Relaxed structures from a DFT study of HCN adsorbed on N/Ti-terminated TiN(100)

They can include metastable forms and reference structures, such as a clean host or a free molecule. Learned potentials proposed many of the starting structures, and made any amorphous part.

A slab (CHN49Ti48), relaxed in rev-vdW-DF2 with the first 48 atoms held:
99
Lattice="10.7848 0 0 -4.148 9.9552 0 0 0 25" pbc="T T F"
N 0.01 0 6
Ti 2.084 0.415 6
N 4.158 0.83 6
Ti 6.232 1.244 6
N 8.306 1.659 6
Ti -0.405 2.074 6
N 1.669 2.489 6
Ti 3.743 2.904 6
N 5.817 3.318 6
Ti 7.891 3.733 6
N -0.82 4.148 6
Ti 1.254 4.563 6
N 3.328 4.978 6
Ti 5.402 5.392 6
N 7.476 5.807 6
Ti -1.234 6.222 6
N 0.84 6.637 6
Ti 2.914 7.052 6
N 4.988 7.466 6
Ti 7.062 7.881 6
N -1.649 8.296 6
Ti 0.425 8.711 6
N 2.499 9.126 6
Ti 4.573 9.54 6
Ti 0.01 0 8.115
N 2.084 0.415 8.115
Ti 4.158 0.83 8.115
N 6.232 1.244 8.115
Ti 8.306 1.659 8.115
N -0.405 2.074 8.115
Ti 1.669 2.489 8.115
N 3.743 2.904 8.115
Ti 5.817 3.318 8.115
N 7.891 3.733 8.115
Ti -0.82 4.148 8.115
N 1.254 4.563 8.115
Ti 3.328 4.978 8.115
N 5.402 5.392 8.115
Ti 7.476 5.807 8.115
N -1.234 6.222 8.115
Ti 0.84 6.637 8.115
N 2.914 7.052 8.115
Ti 4.988 7.466 8.115
N 7.062 7.881 8.115
Ti -1.649 8.296 8.115
N 0.425 8.711 8.115
Ti 2.499 9.126 8.115
N 4.573 9.54 8.115
N 0.014 0.002 10.243
Ti 2.11 0.425 10.236
N 4.158 0.83 10.233
Ti 6.206 1.234 10.236
N 8.302 1.658 10.243
Ti -0.398 2.079 10.218
N 1.672 2.487 10.245
Ti 3.744 2.875 10.236
N 5.817 3.318 10.246
Ti 7.896 3.737 10.22
N -0.819 4.147 10.241
Ti 1.252 4.554 10.218
N 3.328 4.973 10.243
Ti 5.404 5.398 10.22
N 7.476 5.807 10.241
Ti -1.236 6.216 10.22
N 0.84 6.641 10.243
Ti 2.916 7.06 10.218
N 4.987 7.467 10.241
Ti 7.057 7.878 10.22
N -1.649 8.297 10.246
Ti 0.424 8.739 10.236
N 2.496 9.127 10.245
Ti 4.566 9.535 10.218
Ti 0.01 0 12.233
Ti 8.307 1.659 12.233
Ti 1.664 2.492 12.238
Ti 5.821 3.324 12.236
Ti -0.82 4.148 12.235
Ti 3.329 4.978 12.233
Ti 7.476 5.807 12.235
Ti 0.84 6.636 12.233
Ti 4.988 7.466 12.235
Ti -1.653 8.291 12.236
Ti 2.504 9.122 12.238
Ti 4.158 0.83 12.339
N 2.063 0.409 12.378
N 6.253 1.25 12.377
N -0.406 2.074 12.388
N 3.74 2.925 12.377
N 7.892 3.734 12.389
N 1.254 4.564 12.388
N 5.403 5.393 12.389
N -1.235 6.221 12.389
N 2.914 7.05 12.388
N 7.061 7.881 12.389
N 0.428 8.69 12.377
N 4.575 9.541 12.388
N 4.166 0.834 14.501
C 4.177 0.84 15.662
H 4.189 0.847 16.735

A slab (CHN49Ti48), relaxed in rev-vdW-DF2 with the first 48 atoms held:
99
Lattice="10.7848 0 0 -4.148 9.9552 0 0 0 25" pbc="T T F"
N 0.01 0 6
Ti 2.084 0.415 6
N 4.158 0.83 6
Ti 6.232 1.244 6
N 8.306 1.659 6
Ti -0.405 2.074 6
N 1.669 2.489 6
Ti 3.743 2.904 6
N 5.817 3.318 6
Ti 7.891 3.733 6
N -0.82 4.148 6
Ti 1.254 4.563 6
N 3.328 4.978 6
Ti 5.402 5.392 6
N 7.476 5.807 6
Ti -1.234 6.222 6
N 0.84 6.637 6
Ti 2.914 7.052 6
N 4.988 7.466 6
Ti 7.062 7.881 6
N -1.649 8.296 6
Ti 0.425 8.711 6
N 2.499 9.126 6
Ti 4.573 9.54 6
Ti 0.01 0 8.115
N 2.084 0.415 8.115
Ti 4.158 0.83 8.115
N 6.232 1.244 8.115
Ti 8.306 1.659 8.115
N -0.405 2.074 8.115
Ti 1.669 2.489 8.115
N 3.743 2.904 8.115
Ti 5.817 3.318 8.115
N 7.891 3.733 8.115
Ti -0.82 4.148 8.115
N 1.254 4.563 8.115
Ti 3.328 4.978 8.115
N 5.402 5.392 8.115
Ti 7.476 5.807 8.115
N -1.234 6.222 8.115
Ti 0.84 6.637 8.115
N 2.914 7.052 8.115
Ti 4.988 7.466 8.115
N 7.062 7.881 8.115
Ti -1.649 8.296 8.115
N 0.425 8.711 8.115
Ti 2.499 9.126 8.115
N 4.573 9.54 8.115
Ti 2.087 0.37 10.236
Ti 6.229 1.245 10.226
N 8.302 1.668 10.242
Ti -0.406 2.074 10.207
N 1.672 2.477 10.244
Ti 3.745 2.901 10.226
Ti 7.888 3.759 10.234
N -0.817 4.151 10.241
Ti 1.259 4.564 10.216
N 3.338 4.978 10.242
Ti 5.427 5.399 10.234
Ti -1.256 6.242 10.219
N 0.839 6.634 10.24
Ti 2.914 7.051 10.207
N 4.989 7.47 10.241
Ti 7.088 7.869 10.219
Ti 0.382 8.697 10.236
N 2.486 9.124 10.244
Ti 4.572 9.545 10.216
N -4.141 9.954 10.24
N 4.154 0.824 10.251
N 5.819 3.321 10.252
N 7.479 5.811 10.276
N -1.652 8.292 10.261
Ti 0.005 0.013 12.229
Ti 4.143 0.807 12.249
Ti 8.301 1.658 12.232
Ti 1.674 2.492 12.23
Ti 5.823 3.328 12.249
Ti -0.809 4.133 12.226
Ti 3.329 4.973 12.232
Ti 0.853 6.638 12.229
Ti 4.969 7.47 12.226
Ti 2.5 9.131 12.23
N -1.144 6.168 12.261
N 6.976 7.945 12.26
N 2.075 0.411 12.378
N 6.228 1.242 12.387
N -0.405 2.074 12.382
N 3.742 2.899 12.387
N 7.896 3.735 12.389
N 1.267 4.553 12.378
N 5.402 5.397 12.389
Ti 7.516 5.866 12.437
N 2.913 7.052 12.382
N 0.424 8.701 12.378
N 4.558 9.548 12.378
Ti -1.722 8.187 12.549
N -2.645 6.805 14.174
C -2.009 7.762 14.655
H -1.868 7.976 15.729
